Relaxed structures: Fm-3m SnTe(100) on P21/c TaON(11-1)

4 cells of SnTe(100) on 2 of TaON(11-1), with [001] along [101]; the film is strained by +3.8% and −0.4% in the plane and −0.1% along its normal. The learned potential PET-MAD placed the film on the substrate, for up to three pairs of terminations. DFT then relaxed up to 6 Å on each side of the interface, with the rest of the substrate held and the rest of the film rigid, and the same atoms of each slab alone.

The interface (48 N, 48 O, 28 Sn, 48 Ta and 28 Te atoms), relaxed in r2SCAN+rVV10:
200
Lattice="6.5438 0 0 -0.3362 12.6887 0 0 0 51.84" pbc="T T F"
O 4.089 2.143 6.57
O 0.649 8.487 6.57
N 1.186 1.317 6.867
N 5.754 4.385 6.912
N 4.29 7.661 6.867
N 2.314 10.729 6.912
O 5.665 0.135 7.326
Ta 5.869 2.36 7.336
O 2.225 6.479 7.326
Ta 2.429 8.705 7.336
O 2.901 4.214 7.618
Ta 4.271 5.789 7.58
O 6.005 10.558 7.618
Ta 0.831 12.133 7.58
Ta 2.66 2.187 7.914
Ta 0.931 5.063 7.883
Ta 5.764 8.532 7.914
Ta 4.035 11.407 7.883
N 3.007 0.143 8.349
N 6.111 6.487 8.349
N 0.81 3.153 8.586
N 3.914 9.498 8.586
O 4.774 2.341 8.935
O 1.334 8.686 8.935
O 3.967 6.031 9.51
O 0.528 12.375 9.51
N 1.282 5.365 9.9
N 4.386 11.709 9.9
N 2.562 2.02 10.085
N 5.666 8.365 10.085
Ta 5.969 6.264 10.39
Ta 2.529 12.609 10.39
Ta 1.175 3.397 10.631
O 5.7 4.272 10.6
Ta 4.279 9.741 10.631
O 2.26 10.617 10.6
O 6.407 1.862 10.942
Ta 4.399 2.723 10.857
O 2.967 8.206 10.942
Ta 0.959 9.067 10.857
Ta 2.67 6.247 11.13
Ta 5.774 12.591 11.13
N 3.019 4.136 11.385
N 6.123 10.48 11.385
N 4.255 0.787 11.613
N 0.815 7.132 11.613
O 1.554 0.071 11.944
O 4.658 6.415 11.944
O 0.877 3.72 12.617
O 3.981 10.065 12.617
N 4.733 3.007 12.951
N 1.293 9.351 12.951
N 2.523 6.002 13.181
N 5.626 12.346 13.181
Ta 2.867 3.895 13.438
Ta 5.971 10.239 13.438
Ta 4.587 1.079 13.712
O 2.597 1.918 13.669
Ta 1.147 7.424 13.712
O 5.701 8.262 13.669
Ta 1.284 0.358 13.914
Ta 4.388 6.702 13.914
O 6.378 5.863 13.957
O 2.938 12.207 13.957
Ta 6.108 3.886 14.188
Ta 2.668 10.23 14.188
N 6.453 1.779 14.445
N 3.013 8.124 14.445
N 4.243 4.774 14.675
N 0.803 11.119 14.675
O 1.554 4.061 15.009
O 4.658 10.405 15.009
O 4.317 1.366 15.682
O 0.877 7.71 15.682
N 1.629 0.652 16.016
N 4.733 6.997 16.016
N 5.963 3.648 16.246
N 2.523 9.992 16.246
Ta 6.307 1.541 16.503
Ta 2.867 7.885 16.503
O 2.597 5.908 16.734
O 5.701 12.252 16.734
Ta 4.587 5.069 16.777
Ta 1.147 11.414 16.777
O 3.274 3.509 17.022
Ta 1.284 4.348 16.979
O -0.166 9.853 17.022
Ta 4.388 10.692 16.979
Ta 3.004 1.532 17.253
Ta 6.108 7.876 17.253
N -0.091 5.769 17.51
N 3.013 12.114 17.51
N 1.139 2.42 17.74
N 4.243 8.765 17.74
O 4.994 1.707 18.074
O 1.554 8.051 18.074
O 4.317 5.356 18.747
O 0.877 11.701 18.747
N 1.623 4.649 19.087
N 4.718 10.983 19.073
N 2.853 1.289 19.303
N 5.962 7.631 19.316
Ta 6.303 5.529 19.57
Ta 2.863 11.881 19.556
Ta 1.478 2.715 19.846
O 6.028 3.565 19.797
Ta 4.574 9.055 19.849
O 2.584 9.902 19.785
Ta 4.727 1.991 20.045
Ta 1.27 8.366 20.048
O 0.167 1.163 20.075
O 3.268 7.491 20.075
Ta 3.027 5.515 20.309
Ta 6.081 11.87 20.294
N 3.352 3.4 20.547
N -0.12 9.764 20.581
N 4.572 0.077 20.796
N 1.157 6.407 20.802
O 1.511 12.042 21.097
O 5.017 5.73 21.2
O 1.173 3.036 21.819
O 4.27 9.325 21.801
N 1.602 8.626 22.117
N 5.124 2.271 22.196
N 2.876 5.235 22.338
N 5.927 11.66 22.332
Ta 3.231 3.17 22.617
O 2.915 1.165 22.749
Ta 6.27 9.54 22.667
Ta 1.495 6.657 22.786
Ta 4.901 0.352 22.911
O 6.088 7.519 23.019
Ta 1.255 12.297 23.017
O 3.246 11.482 23.077
Ta 4.673 5.986 23.177
O 0.217 5.183 23.332
Ta 2.957 9.461 23.389
Ta -0.005 3.13 23.484
N 3.219 7.359 23.665
N 0.203 0.999 23.837
N 1.135 10.464 23.764
N 4.603 4.063 23.927
O 1.997 3.244 24.133
O 4.897 9.651 24.154
Te 3.801 0.534 25.741
Sn 3.433 3.541 25.866
Sn 0.284 0.477 26.059
Te 5.337 6.734 26.249
Sn 5.229 9.677 26.274
Sn 1.743 6.473 26.394
Te 2.247 9.372 26.367
Te 0.039 3.314 26.46
Te 1.73 6.25 29.363
Sn 1.325 3.127 29.547
Sn 4.793 6.419 29.471
Te 1.448 12.621 29.534
Sn 4.755 0.097 29.61
Te 4.787 9.469 29.64
Sn 1.698 9.578 29.561
Te 4.863 3.124 29.683
Te 1.612 3.129 32.662
Sn 4.884 3.129 32.662
Sn 1.528 6.301 32.662
Te 4.8 6.301 32.662
Te 1.444 9.473 32.662
Sn 4.716 9.473 32.662
Sn 1.36 12.645 32.662
Te 4.632 12.645 32.662
Sn 1.612 3.129 35.828
Te 4.884 3.129 35.828
Te 1.528 6.301 35.828
Sn 4.8 6.301 35.828
Sn 1.444 9.473 35.828
Te 4.716 9.473 35.828
Te 1.36 12.645 35.828
Sn 4.632 12.645 35.828
Te 1.612 3.129 38.994
Sn 4.884 3.129 38.994
Sn 1.528 6.301 38.994
Te 4.8 6.301 38.994
Te 1.444 9.473 38.994
Sn 4.716 9.473 38.994
Sn 1.36 12.645 38.994
Te 4.632 12.645 38.994
Te 4.965 3.075 42.236
Te 1.609 6.248 42.236
Te 4.797 9.42 42.236
Te 1.442 12.592 42.236
Sn 1.606 3.131 42.272
Sn 4.794 6.303 42.272
Sn 1.438 9.475 42.272
Sn 4.626 12.647 42.272
Sn 1.558 0.031 45.229
Sn 4.745 3.203 45.229
Sn 1.389 6.375 45.229
Sn 4.577 9.548 45.229
Te 1.74 3.069 45.299
Te 4.928 6.241 45.299
Te 1.572 9.413 45.299
Te 4.759 12.585 45.299

The strained slab of Fm-3m SnTe(100) alone (28 Sn and 28 Te atoms), relaxed in r2SCAN+rVV10:
56
Lattice="6.5438 0 0 -0.3362 12.6887 0 0 0 32" pbc="T T F"
Te 1.589 3.067 6.519
Te 4.777 6.24 6.519
Te 1.421 9.412 6.519
Te 4.608 12.584 6.519
Sn 1.402 0.018 6.617
Sn 4.59 3.191 6.617
Sn 1.234 6.363 6.617
Sn 4.422 9.535 6.617
Sn 1.426 3.132 9.532
Sn 4.614 6.304 9.532
Sn 1.258 9.477 9.532
Sn 4.446 12.649 9.532
Te 4.855 3.068 9.592
Te 1.499 6.24 9.592
Te 4.687 9.412 9.592
Te 1.331 12.584 9.592
Te 1.481 3.115 12.834
Sn 4.753 3.115 12.834
Sn 1.397 6.287 12.834
Te 4.669 6.287 12.834
Te 1.313 9.459 12.834
Sn 4.585 9.459 12.834
Sn 1.229 12.632 12.834
Te 4.501 12.632 12.834
Sn 1.481 3.115 15.999
Te 4.753 3.115 15.999
Te 1.397 6.287 15.999
Sn 4.669 6.287 15.999
Sn 1.313 9.459 15.999
Te 4.585 9.459 15.999
Te 1.229 12.632 15.999
Sn 4.501 12.632 15.999
Te 1.481 3.115 19.165
Sn 4.753 3.115 19.165
Sn 1.397 6.287 19.165
Te 4.669 6.287 19.165
Te 1.313 9.459 19.165
Sn 4.585 9.459 19.165
Sn 1.229 12.632 19.165
Te 4.501 12.632 19.165
Sn 1.475 3.117 22.444
Te 4.835 3.062 22.407
Te 1.479 6.234 22.407
Sn 4.663 6.289 22.444
Te 4.667 9.406 22.407
Sn 1.307 9.461 22.444
Te 1.311 12.578 22.407
Sn 4.495 12.633 22.444
Sn 1.427 0.017 25.401
Sn 4.614 3.189 25.401
Sn 1.259 6.362 25.401
Sn 4.447 9.534 25.401
Te 1.609 3.055 25.471
Te 4.797 6.227 25.471
Te 1.441 9.399 25.471
Te 4.629 12.571 25.471
